Relaxed structures from a DFT study of Al on Si's site at the 90° Shockley partial in Si (Fd-3m)

They can include metastable forms and reference structures, such as a clean host or a free molecule. Learned potentials proposed many of the starting structures, and made any amorphous part.

The defect in the dipole's cell (AlSi575, charge +1), relaxed in r2SCAN:
576
Lattice="18.8602 -18.9094 0.0129 21.0645 18.9094 -0.0214 0 0 15.3992" pbc="T T T"
Si 19.637 -16.151 0.02
Si 21.829 -15.351 0.021
Si 15.061 -13.006 0.016
Si 21.736 -12.991 0.014
Si 17.285 -12.21 0.017
Si 23.924 -12.162 0.012
Si 10.55 -9.868 0.019
Si 17.259 -9.841 0.013
Si 23.901 -9.819 0.008
Si 19.486 -9.056 0.011
Si 19.521 -6.693 0.011
Si 26.134 -6.694 0
Si 8.263 -5.886 0.011
Si 15.07 -5.899 0.006
Si 21.749 -5.903 0.007
Si 28.348 -5.923 0.022
Si 34.82 -3.656 -0.002
Si 28.4 -3.576 0.032
Si 8.188 -3.512 0
Si 15.17 -3.532 0.005
Si 21.86 -3.542 0.008
Si 3.684 -2.759 0.021
Si 17.444 -2.76 0.004
Si 24.096 -2.752 -0.001
Si 17.742 -0.409 0.012
Si 1.085 0.395 0.032
Si 20.263 2.744 0.006
Si 33.993 2.681 0.008
Si 7.34 2.789 0.003
Si 13.746 2.892 0.015
Si 22.512 3.54 0.006
Si 36.208 3.533 0.004
Si 15.955 3.602 0.006
Si 16.018 5.938 0.009
Si 22.621 5.9 0.005
Si 29.349 5.851 0.038
Si 31.604 6.639 0.003
Si 18.23 6.704 0.004
Si 24.864 6.677 0.009
Si 24.896 9.045 0.005
Si 11.645 9.063 -0.009
Si 18.253 9.051 0.007
Si 13.853 9.823 0.025
Si 20.461 9.844 0.001
Si 27.13 9.83 0.017
Si 20.427 12.201 -0.001
Si 27.106 12.205 0.003
Si 16.034 12.924 -0.004
Si 22.637 12.991 -0.003
Si 22.539 15.351 -0.005
Si 18.116 16.129 -0.006
Si 3.35 -0.4 0.083
Si 7.631 0.426 0.073
Si 29.317 3.466 0.056
Si 13.829 12.159 0.058
Si 30.609 -2.823 0.168
Si 13.35 0.61 0.262
Si 31.169 -0.589 0.765
Si 11.135 0.614 1.255
Si 33.372 -0.618 1.706
Si 11.722 -3.427 1.807
Si 10.578 2.865 1.76
Si 16.316 -16.151 1.941
Si 18.52 -15.35 1.945
Si 18.418 -12.991 1.939
Si 25.024 -12.96 1.923
Si 13.891 -12.261 1.939
Si 20.627 -12.202 1.937
Si 13.891 -9.867 1.931
Si 20.596 -9.843 1.933
Si 27.189 -9.818 1.907
Si 16.13 -9.067 1.94
Si 29.409 -9.093 1.926
Si 9.432 -9.043 1.945
Si 22.806 -9.044 1.934
Si 29.405 -6.771 1.933
Si 16.167 -6.689 1.941
Si 22.836 -6.693 1.932
Si 9.438 -6.639 1.932
Si 18.414 -5.911 1.937
Si 25.052 -5.909 1.925
Si 11.689 -5.827 1.871
Si 25.145 -3.557 1.928
Si 18.521 -3.545 1.94
Si 33.764 -2.91 1.941
Si 20.773 -2.755 1.929
Si 14.058 -2.704 1.909
Si 21.053 -0.402 1.911
Si 27.623 -0.429 1.886
Si 23.326 0.386 1.859
Si 37.713 0.399 1.919
Si 23.622 2.738 1.92
Si 4.075 2.759 1.935
Si 16.968 2.752 1.935
Si 32.724 3.372 1.931
Si 19.195 3.54 1.932
Si 25.913 3.49 1.917
Si 6.228 3.606 1.906
Si 12.713 3.727 1.92
Si 32.716 5.791 1.922
Si 19.301 5.896 1.93
Si 25.988 5.868 1.924
Si 12.735 6.035 1.93
Si 14.952 6.734 1.934
Si 21.524 6.692 1.929
Si 8.344 6.767 1.863
Si 28.264 9.04 1.945
Si 14.956 9.064 1.946
Si 21.56 9.054 1.929
Si 17.16 9.836 1.933
Si 23.784 9.843 1.928
Si 17.125 12.178 1.935
Si 23.76 12.209 1.926
Si 19.317 12.982 1.926
Si 25.983 13.007 1.928
Si 19.215 15.335 1.92
Si 21.404 16.14 1.919
Si 21.085 18.498 1.927
Si 31.602 -6.011 2.022
Si 4.836 -3.536 1.951
Si 27.361 -2.785 1.957
Si 7.061 -2.709 1.958
Si 14.53 -0.375 2.009
Si 4.481 0.412 2.002
Si 16.748 0.397 1.96
Si 30.374 2.642 2.031
Si 28.243 6.646 1.971
Si 31.579 -3.683 2.089
Si 6.793 -0.343 2.108
Si 29.81 0.332 2.378
Si 11.235 -0.344 3.462
Si 34.28 0.335 3.699
Si 9.469 3.681 3.696
Si 26.091 -9.069 3.839
Si 12.776 -9.035 3.848
Si 26.096 -6.741 3.85
Si 12.794 -6.635 3.826
Si 24.078 -2.76 3.848
Si 10.662 -2.651 3.755
Si 24.297 -0.404 3.823
Si 36.582 -0.419 3.797
Si 1.104 0.402 3.85
Si 26.515 0.368 3.774
Si 33.983 2.7 3.831
Si 13.686 2.78 3.826
Si 22.523 3.536 3.844
Si 36.207 3.528 3.838
Si 22.63 5.901 3.848
Si 9.45 6.006 3.765
Si 24.875 6.683 3.845
Si 24.913 9.059 3.847
Si 22.627 12.982 3.848
Si 22.522 15.339 3.844
Si 18.115 16.14 3.844
Si 19.643 -16.148 3.87
Si 21.832 -15.346 3.871
Si 15.061 -13.013 3.86
Si 21.732 -12.993 3.863
Si 17.285 -12.217 3.862
Si 23.926 -12.196 3.858
Si 10.548 -9.875 3.865
Si 17.262 -9.85 3.859
Si 23.891 -9.851 3.855
Si 19.487 -9.063 3.858
Si 19.522 -6.701 3.856
Si 28.312 -6.036 3.854
Si 15.055 -5.873 3.864
Si 21.747 -5.907 3.855
Si 8.326 -5.806 3.866
Si 28.333 -3.728 3.865
Si 21.852 -3.55 3.851
Si 34.825 -3.624 3.889
Si 15.13 -3.496 3.87
Si 8.314 -3.391 3.856
Si 3.66 -2.767 3.866
Si 17.423 -2.746 3.866
Si 3.336 -0.408 3.871
Si 17.725 -0.396 3.92
Si 13.431 0.422 3.901
Si 19.996 0.392 3.868
Si 20.273 2.744 3.854
Si 26.986 2.698 3.877
Si 7.295 2.89 3.857
Si 15.903 3.549 3.856
Si 29.353 5.825 3.917
Si 15.995 5.902 3.858
Si 31.606 6.63 3.856
Si 18.212 6.68 3.853
Si 11.644 6.771 3.852
Si 18.243 9.03 3.853
Si 11.64 9.091 3.858
Si 13.86 9.811 3.878
Si 20.45 9.832 3.853
Si 27.149 9.866 3.86
Si 13.845 12.135 3.91
Si 20.419 12.19 3.851
Si 27.149 12.256 3.85
Si 16.029 12.944 3.869
Si 30.467 -2.863 4.027
Si 29.322 3.426 3.978
Si 7.704 0.601 4.123
Si 29.892 -0.618 4.571
Si 9.908 0.604 5.123
Si 27.676 -0.615 5.535
Si 10.446 2.848 5.628
Si 11.712 -3.437 5.74
Si 33.421 -0.435 5.72
Si 37.708 0.393 5.713
Si 8.357 6.747 5.715
Si 21.109 18.507 5.749
Si 16.296 -16.158 5.789
Si 18.506 -15.36 5.794
Si 18.409 -13 5.791
Si 25.022 -12.946 5.796
Si 13.937 -12.211 5.785
Si 20.62 -12.211 5.789
Si 20.586 -9.854 5.786
Si 13.914 -9.834 5.772
Si 27.195 -9.829 5.76
Si 9.431 -9.05 5.791
Si 16.149 -9.052 5.782
Si 22.794 -9.063 5.779
Si 29.402 -9.066 5.793
Si 16.181 -6.683 5.779
Si 22.817 -6.716 5.782
Si 29.399 -6.743 5.801
Si 9.437 -6.649 5.787
Si 31.606 -6.003 5.842
Si 18.425 -5.909 5.78
Si 25.027 -5.946 5.775
Si 11.683 -5.835 5.764
Si 4.821 -3.55 5.782
Si 25.087 -3.611 5.779
Si 18.534 -3.549 5.779
Si 27.294 -2.9 5.77
Si 20.783 -2.755 5.778
Si 33.709 -2.799 5.786
Si 7.032 -2.71 5.772
Si 14.02 -2.699 5.818
Si 21.061 -0.404 5.787
Si 4.321 0.406 5.823
Si 16.59 0.403 5.845
Si 23.295 0.402 5.767
Si 16.955 2.746 5.784
Si 4.078 2.77 5.784
Si 23.599 2.752 5.779
Si 19.19 3.532 5.775
Si 25.871 3.527 5.778
Si 32.857 3.504 5.789
Si 6.237 3.627 5.801
Si 12.659 3.581 5.753
Si 12.704 5.926 5.762
Si 19.298 5.891 5.777
Si 25.972 5.894 5.779
Si 32.781 5.878 5.777
Si 14.918 6.689 5.784
Si 21.524 6.683 5.774
Si 28.226 6.668 5.81
Si 14.941 9.029 5.798
Si 21.559 9.045 5.775
Si 28.258 9.053 5.788
Si 17.151 9.806 5.779
Si 23.783 9.832 5.773
Si 17.128 12.148 5.777
Si 23.756 12.197 5.77
Si 19.313 12.981 5.774
Si 25.975 12.996 5.771
Si 19.22 15.34 5.769
Si 21.41 16.143 5.77
Si 31.58 -3.68 5.895
Si 6.529 -0.376 5.884
Si 14.267 -0.337 5.946
Si 30.63 2.681 5.889
Si 31.239 0.373 6.184
Si 9.815 -0.376 7.31
Si 26.748 0.336 7.533
Si 10.412 -2.684 7.597
Si 24.438 -0.409 7.635
Si 34.518 0.363 7.611
Si 9.465 3.673 7.587
Si 9.441 5.996 7.641
Si 19.638 -16.151 7.721
Si 21.83 -15.351 7.721
Si 15.066 -13.001 7.717
Si 21.736 -12.992 7.714
Si 17.289 -12.207 7.717
Si 23.923 -12.163 7.712
Si 10.549 -9.868 7.718
Si 17.26 -9.84 7.713
Si 23.899 -9.821 7.708
Si 12.784 -9.056 7.699
Si 19.486 -9.056 7.711
Si 26.108 -9.038 7.685
Si 12.815 -6.67 7.676
Si 19.52 -6.693 7.711
Si 26.13 -6.698 7.7
Si 8.263 -5.886 7.71
Si 15.071 -5.899 7.706
Si 21.748 -5.904 7.708
Si 28.343 -5.931 7.721
Si 28.387 -3.585 7.73
Si 34.811 -3.638 7.687
Si 8.189 -3.512 7.7
Si 15.17 -3.532 7.705
Si 21.854 -3.544 7.709
Si 3.686 -2.759 7.722
Si 17.443 -2.759 7.705
Si 24.087 -2.754 7.701
Si 17.74 -0.409 7.713
Si 36.729 -0.414 7.666
Si 1.091 0.395 7.731
Si 19.978 0.393 7.694
Si 20.261 2.744 7.705
Si 27.018 2.696 7.665
Si 34.009 2.699 7.719
Si 7.34 2.788 7.702
Si 13.745 2.892 7.715
Si 29.327 3.436 7.744
Si 22.508 3.541 7.704
Si 36.222 3.542 7.707
Si 15.955 3.601 7.706
Si 29.357 5.834 7.72
Si 16.018 5.937 7.71
Si 22.619 5.9 7.704
Si 31.607 6.64 7.701
Si 11.647 6.737 7.682
Si 18.23 6.701 7.703
Si 24.861 6.678 7.705
Si 18.255 9.047 7.705
Si 24.895 9.046 7.703
Si 11.645 9.061 7.689
Si 13.854 9.818 7.722
Si 20.461 9.842 7.7
Si 27.127 9.835 7.711
Si 20.429 12.2 7.698
Si 27.105 12.208 7.7
Si 16.028 12.934 7.689
Si 22.638 12.99 7.697
Si 22.542 15.35 7.694
Si 18.11 16.129 7.691
Si 3.353 -0.4 7.782
Si 7.631 0.425 7.773
Si 13.832 12.151 7.753
Si 30.602 -2.853 7.853
Si 13.351 0.609 7.962
Si 31.146 -0.608 8.36
Si 11.136 0.614 8.954
Si 33.349 -0.611 9.379
Si 11.722 -3.427 9.507
Si 10.578 2.865 9.46
Si 16.317 -16.151 9.646
Si 18.522 -15.35 9.646
Si 18.418 -12.991 9.64
Si 25.023 -12.961 9.623
Si 13.892 -12.26 9.64
Si 20.628 -12.202 9.637
Si 13.891 -9.866 9.631
Si 20.597 -9.843 9.633
Si 27.188 -9.82 9.606
Si 16.131 -9.067 9.64
Si 29.408 -9.096 9.625
Si 9.432 -9.043 9.644
Si 22.806 -9.044 9.634
Si 29.403 -6.776 9.631
Si 16.167 -6.689 9.641
Si 22.836 -6.692 9.632
Si 9.438 -6.639 9.631
Si 18.413 -5.911 9.637
Si 25.052 -5.909 9.625
Si 11.689 -5.827 9.57
Si 25.144 -3.556 9.628
Si 18.52 -3.545 9.641
Si 33.754 -2.905 9.631
Si 20.771 -2.755 9.631
Si 14.058 -2.704 9.609
Si 21.047 -0.402 9.614
Si 27.594 -0.423 9.564
Si 23.316 0.388 9.565
Si 37.72 0.4 9.613
Si 23.618 2.739 9.616
Si 4.075 2.758 9.636
Si 16.969 2.752 9.636
Si 32.725 3.376 9.635
Si 19.195 3.54 9.633
Si 25.907 3.494 9.611
Si 6.228 3.606 9.606
Si 12.713 3.727 9.62
Si 32.716 5.794 9.624
Si 19.301 5.896 9.629
Si 25.985 5.871 9.619
Si 12.736 6.035 9.63
Si 28.241 6.649 9.649
Si 14.952 6.735 9.635
Si 21.524 6.692 9.629
Si 8.344 6.766 9.562
Si 28.264 9.041 9.632
Si 14.956 9.065 9.646
Si 21.56 9.053 9.628
Si 17.16 9.835 9.627
Si 23.784 9.842 9.627
Si 17.126 12.178 9.623
Si 23.761 12.208 9.625
Si 19.318 12.982 9.623
Si 25.983 13.006 9.628
Si 19.216 15.335 9.615
Si 21.405 16.139 9.617
Si 21.089 18.498 9.625
Si 31.602 -6.02 9.714
Si 4.837 -3.537 9.651
Si 27.361 -2.782 9.656
Si 7.062 -2.709 9.658
Si 14.531 -0.375 9.71
Si 4.482 0.411 9.702
Si 16.749 0.397 9.662
Si 30.37 2.651 9.728
Si 31.577 -3.697 9.78
Si 6.793 -0.343 9.808
Si 29.783 0.341 9.98
Si 11.235 -0.344 11.162
Si 34.269 0.322 11.394
Si 9.47 3.681 11.396
Si 26.094 -9.068 11.538
Si 12.775 -9.035 11.548
Si 26.097 -6.739 11.549
Si 12.794 -6.635 11.526
Si 24.081 -2.758 11.549
Si 10.661 -2.651 11.455
Si 24.303 -0.401 11.522
Si 36.579 -0.421 11.483
Si 1.104 0.402 11.549
Si 26.522 0.374 11.472
Si 33.969 2.688 11.539
Si 13.687 2.781 11.527
Si 22.525 3.536 11.545
Si 36.197 3.523 11.54
Si 22.631 5.902 11.548
Si 9.45 6.007 11.465
Si 24.876 6.682 11.544
Si 24.913 9.059 11.547
Si 20.419 12.19 11.549
Si 27.15 12.252 11.548
Si 22.627 12.981 11.548
Si 22.522 15.339 11.543
Si 18.118 16.141 11.537
Si 19.643 -16.148 11.572
Si 21.833 -15.346 11.572
Si 15.057 -13.017 11.561
Si 21.732 -12.993 11.563
Si 17.283 -12.219 11.562
Si 23.927 -12.196 11.557
Si 10.548 -9.874 11.565
Si 17.26 -9.851 11.559
Si 23.891 -9.85 11.555
Si 19.486 -9.064 11.558
Si 19.522 -6.702 11.556
Si 28.315 -6.036 11.552
Si 15.055 -5.874 11.564
Si 21.747 -5.906 11.555
Si 8.326 -5.807 11.565
Si 28.341 -3.726 11.563
Si 34.829 -3.637 11.571
Si 15.13 -3.495 11.57
Si 21.854 -3.549 11.552
Si 8.314 -3.392 11.556
Si 3.661 -2.768 11.566
Si 17.422 -2.746 11.567
Si 3.336 -0.409 11.572
Si 17.726 -0.396 11.622
Si 13.431 0.423 11.601
Si 19.997 0.392 11.573
Si 20.275 2.744 11.554
Si 26.979 2.709 11.57
Si 7.295 2.891 11.557
Si 15.903 3.55 11.556
Si 15.996 5.903 11.559
Si 29.34 5.85 11.597
Si 31.603 6.631 11.555
Si 18.212 6.681 11.552
Si 11.644 6.771 11.551
Si 18.243 9.032 11.55
Si 11.64 9.092 11.558
Si 13.86 9.816 11.579
Si 20.451 9.832 11.552
Si 27.151 9.861 11.555
Si 13.843 12.142 11.612
Si 16.033 12.936 11.556
Si 30.483 -2.869 11.707
Si 29.298 3.467 11.656
Si 7.704 0.601 11.823
Si 29.93 -0.617 12.146
Si 9.908 0.604 12.823
Si 27.723 -0.612 13.206
Si 10.447 2.849 13.328
Si 11.712 -3.438 13.439
Si 33.447 -0.5 13.408
Si 37.698 0.389 13.409
Si 8.359 6.749 13.414
Si 21.103 18.507 13.447
Si 16.29 -16.161 13.488
Si 18.503 -15.362 13.494
Si 18.407 -13.001 13.491
Si 25.023 -12.945 13.496
Si 13.93 -12.216 13.485
Si 20.619 -12.212 13.489
Si 20.586 -9.854 13.486
Si 13.911 -9.836 13.472
Si 27.197 -9.825 13.46
Si 9.43 -9.051 13.491
Si 16.147 -9.054 13.482
Si 22.795 -9.062 13.479
Si 29.406 -9.062 13.493
Si 16.18 -6.684 13.478
Si 22.819 -6.714 13.481
Si 29.403 -6.737 13.501
Si 9.436 -6.65 13.487
Si 31.61 -5.985 13.546
Si 18.424 -5.91 13.48
Si 25.03 -5.942 13.475
Si 11.682 -5.836 13.464
Si 4.821 -3.552 13.482
Si 25.1 -3.606 13.477
Si 18.535 -3.549 13.479
Si 27.31 -2.89 13.468
Si 20.785 -2.755 13.479
Si 33.748 -2.83 13.483
Si 7.032 -2.711 13.472
Si 14.019 -2.699 13.518
Si 21.071 -0.404 13.49
Si 4.32 0.406 13.523
Si 16.59 0.403 13.545
Si 23.311 0.4 13.473
Si 16.956 2.747 13.484
Si 4.079 2.771 13.484
Si 23.602 2.751 13.48
Si 19.191 3.533 13.476
Si 25.873 3.527 13.481
Si 32.817 3.483 13.487
Si 6.238 3.628 13.501
Si 12.66 3.582 13.453
Si 12.704 5.928 13.462
Si 19.299 5.894 13.477
Si 25.972 5.894 13.48
Si 32.773 5.867 13.477
Si 14.918 6.692 13.484
Si 21.526 6.684 13.474
Si 28.225 6.669 13.511
Si 14.94 9.033 13.499
Si 21.56 9.046 13.475
Si 28.257 9.052 13.489
Si 17.151 9.807 13.477
Si 23.785 9.831 13.474
Si 17.128 12.149 13.474
Si 23.756 12.197 13.47
Si 19.314 12.981 13.473
Si 25.976 12.992 13.472
Si 19.217 15.34 13.467
Si 21.409 16.143 13.468
Si 31.586 -3.655 13.6
Si 6.528 -0.376 13.584
Si 14.267 -0.337 13.646
Si 30.544 2.743 13.565
Al 31.218 0.408 13.917
Si 9.814 -0.376 15.009
Si 26.803 0.333 15.23
Si 10.412 -2.684 15.297
Si 24.473 -0.409 15.336
Si 34.508 0.343 15.304
Si 9.466 3.674 15.287
Si 9.442 5.997 15.341
Si 12.784 -9.056 15.399
Si 26.11 -9.035 15.385
Si 12.816 -6.67 15.376
Si 36.726 -0.417 15.368
Si 19.981 0.394 15.393
Si 27.024 2.699 15.37
Si 11.647 6.739 15.382
